Relaxed structures: I-42d ZnSnP2(100) on Fm-3m NaCl(100)

1 cell of ZnSnP2(100) on 4 of NaCl(100), with [010] along [001]; the film is strained by −1.4% and −1.6% in the plane and +1.6% along its normal. The learned potential PET-MAD placed the film on the substrate, for up to three pairs of terminations. DFT then relaxed up to 6 Å on each side of the interface, with the rest of the substrate held and the rest of the film rigid, and the same atoms of each slab alone.

The interface (28 Cl, 28 Na, 32 P, 16 Sn and 16 Zn atoms), relaxed in r2SCAN+rVV10:
120
Lattice="3.9255 3.9255 0 -7.8509 7.8509 0 0 0 56" pbc="T T F"
Cl -1.96 1.96 6.838
Cl -5.885 5.886 6.838
Cl -1.96 5.886 6.838
Cl -5.885 9.811 6.838
Na -3.922 3.924 6.944
Na 0.003 3.925 6.944
Na -7.848 7.85 6.944
Na -3.922 7.85 6.944
Na -1.952 1.968 9.652
Cl -3.923 3.925 9.683
Cl 0.002 3.925 9.683
Na -5.877 5.893 9.652
Na -1.952 5.893 9.652
Cl -7.848 7.85 9.683
Cl -3.923 7.85 9.683
Na -5.877 9.819 9.652
Na 0 0 12.45
Cl -1.963 1.963 12.45
Cl 1.963 1.963 12.45
Na -3.926 3.926 12.45
Na 0 3.926 12.45
Cl -5.888 5.888 12.45
Cl -1.963 5.888 12.45
Na -3.925 7.851 12.45
Cl 0 0 15.226
Na -1.963 1.963 15.226
Na 1.963 1.963 15.226
Cl -3.925 3.925 15.226
Cl 0 3.926 15.226
Na -5.888 5.888 15.226
Na -1.963 5.888 15.226
Cl -3.925 7.851 15.226
Na 0 0 18.001
Cl -1.963 1.963 18.001
Cl 1.963 1.963 18.001
Na -3.926 3.926 18.001
Na 0 3.926 18.001
Cl -5.888 5.888 18.001
Cl -1.963 5.888 18.001
Na -3.925 7.851 18.001
Cl -3.907 3.934 20.75
Cl -0.017 0.019 20.789
Na -1.965 1.973 20.833
Na 1.964 1.963 20.834
Cl 0.015 3.918 20.788
Na -1.948 5.9 20.769
Cl -3.94 7.854 20.752
Na -1.974 9.815 20.771
Na 0.008 3.933 23.531
Na 3.916 3.934 23.528
Na -3.917 3.966 23.472
Cl -1.877 5.892 23.509
Na -3.935 7.841 23.48
Cl -2.034 9.829 23.51
Cl -1.95 1.967 23.746
Cl 1.939 1.985 23.723
P -3.829 4.857 26.258
P -3.917 7.091 26.295
Sn -1.685 4.189 27.611
Sn -1.908 7.877 27.701
Zn -5.458 7.793 27.867
Zn 1.022 4.075 27.994
P 1.793 2.011 28.831
P 1.672 6.032 29.022
P -2.099 9.913 29.153
P -2.009 5.984 29.349
Sn -0.195 1.975 30.45
Zn -4.055 5.973 30.492
Sn -4.144 9.901 30.532
Zn -0.088 5.994 30.611
P -0.035 4.037 31.926
P -4.189 7.833 31.947
P -0.134 7.965 31.851
P 3.779 4.008 32.068
Sn -2.109 4.008 33.379
Zn 1.817 4.008 33.377
Zn -6.037 7.937 33.38
Sn -2.112 7.937 33.38
P 1.814 2.048 34.688
P 1.725 5.88 34.807
P -5.946 6.064 34.808
P -2.109 5.971 34.927
Sn -0.15 2.049 36.239
Zn -4.071 5.97 36.236
Zn -0.149 5.974 36.239
Sn -4.072 9.896 36.238
P -0.148 7.936 37.547
P -0.058 4.101 37.667
P -4.163 7.842 37.666
P 3.779 4.008 37.786
Sn -2.109 4.008 39.097
Zn 1.817 4.008 39.094
Zn -6.037 7.937 39.097
Sn -2.112 7.937 39.097
P 1.814 2.048 40.406
P 1.725 5.88 40.525
P -5.946 6.064 40.526
P -2.109 5.971 40.644
Sn -0.15 2.049 41.956
Zn -4.071 5.97 41.953
Zn -0.149 5.974 41.956
Sn -4.072 9.896 41.956
P -0.148 7.936 43.264
P -0.058 4.101 43.384
P -4.163 7.842 43.383
P 3.779 4.008 43.503
Zn 1.816 4.003 44.829
Sn -2.115 4.057 44.81
Zn -6.062 7.913 44.769
Sn -2.079 7.981 44.849
P 1.782 1.98 46.017
P 1.798 5.953 46.206
P -2.19 10.026 46.294
P -2.062 5.995 46.475
Zn -4.138 6.766 47.27
Zn 0.008 5.384 47.525
Sn -0.095 1.854 47.697
Sn -4.276 9.479 47.741
P 0.691 3.851 49.14
P 2.903 3.773 49.174

The strained slab of I-42d ZnSnP2(100) alone (32 P, 16 Sn and 16 Zn atoms), relaxed in r2SCAN+rVV10:
64
Lattice="3.9255 3.9255 0 -7.8509 7.8509 0 0 0 38.4" pbc="T T F"
P -3.82 4.866 7.704
P -3.902 7.094 7.735
Sn -1.698 4.203 9.152
Sn -1.906 7.886 9.191
Zn -5.411 7.785 9.367
Zn 1.003 4.073 9.58
P 1.798 2 10.36
P 1.671 6.041 10.565
P -2.084 9.917 10.66
P -2.021 6.009 10.866
Sn -0.191 1.977 11.983
Zn -4.059 5.982 12.021
Sn -4.13 9.908 12.047
Zn -0.1 6 12.138
P -0.134 7.972 13.38
P -0.035 4.043 13.454
P -4.186 7.843 13.473
P 3.78 4.009 13.596
Sn -2.107 4.008 14.907
Zn 1.819 4.008 14.905
Zn -6.035 7.937 14.908
Sn -2.111 7.938 14.908
P 1.816 2.048 16.216
P 1.727 5.88 16.335
P -5.944 6.064 16.336
P -2.108 5.971 16.455
Sn -0.148 2.049 17.767
Zn -4.069 5.971 17.764
Zn -0.147 5.975 17.767
Sn -4.07 9.896 17.766
P -0.147 7.936 19.075
P -0.056 4.101 19.195
P -4.162 7.843 19.194
P 3.78 4.009 19.314
Sn -2.107 4.008 20.625
Zn 1.819 4.008 20.622
Zn -6.035 7.937 20.625
Sn -2.111 7.938 20.625
P 1.816 2.048 21.934
P 1.727 5.88 22.053
P -5.944 6.064 22.053
P -2.108 5.971 22.172
Sn -0.148 2.049 23.484
Zn -4.069 5.971 23.481
Zn -0.147 5.975 23.484
Sn -4.07 9.896 23.484
P -0.147 7.936 24.792
P -0.056 4.101 24.912
P -4.162 7.843 24.911
P 3.78 4.009 25.031
Sn -2.114 4.058 26.338
Zn -6.061 7.913 26.297
Zn 1.818 4.003 26.357
Sn -2.078 7.981 26.377
P 1.784 1.98 27.545
P 1.8 5.953 27.734
P -2.189 10.026 27.822
P -2.06 5.995 28.003
Zn -4.136 6.767 28.798
Zn 0.01 5.385 29.053
Sn -0.094 1.855 29.225
Sn -4.274 9.479 29.269
P 2.905 3.773 30.702
P 0.692 3.852 30.668
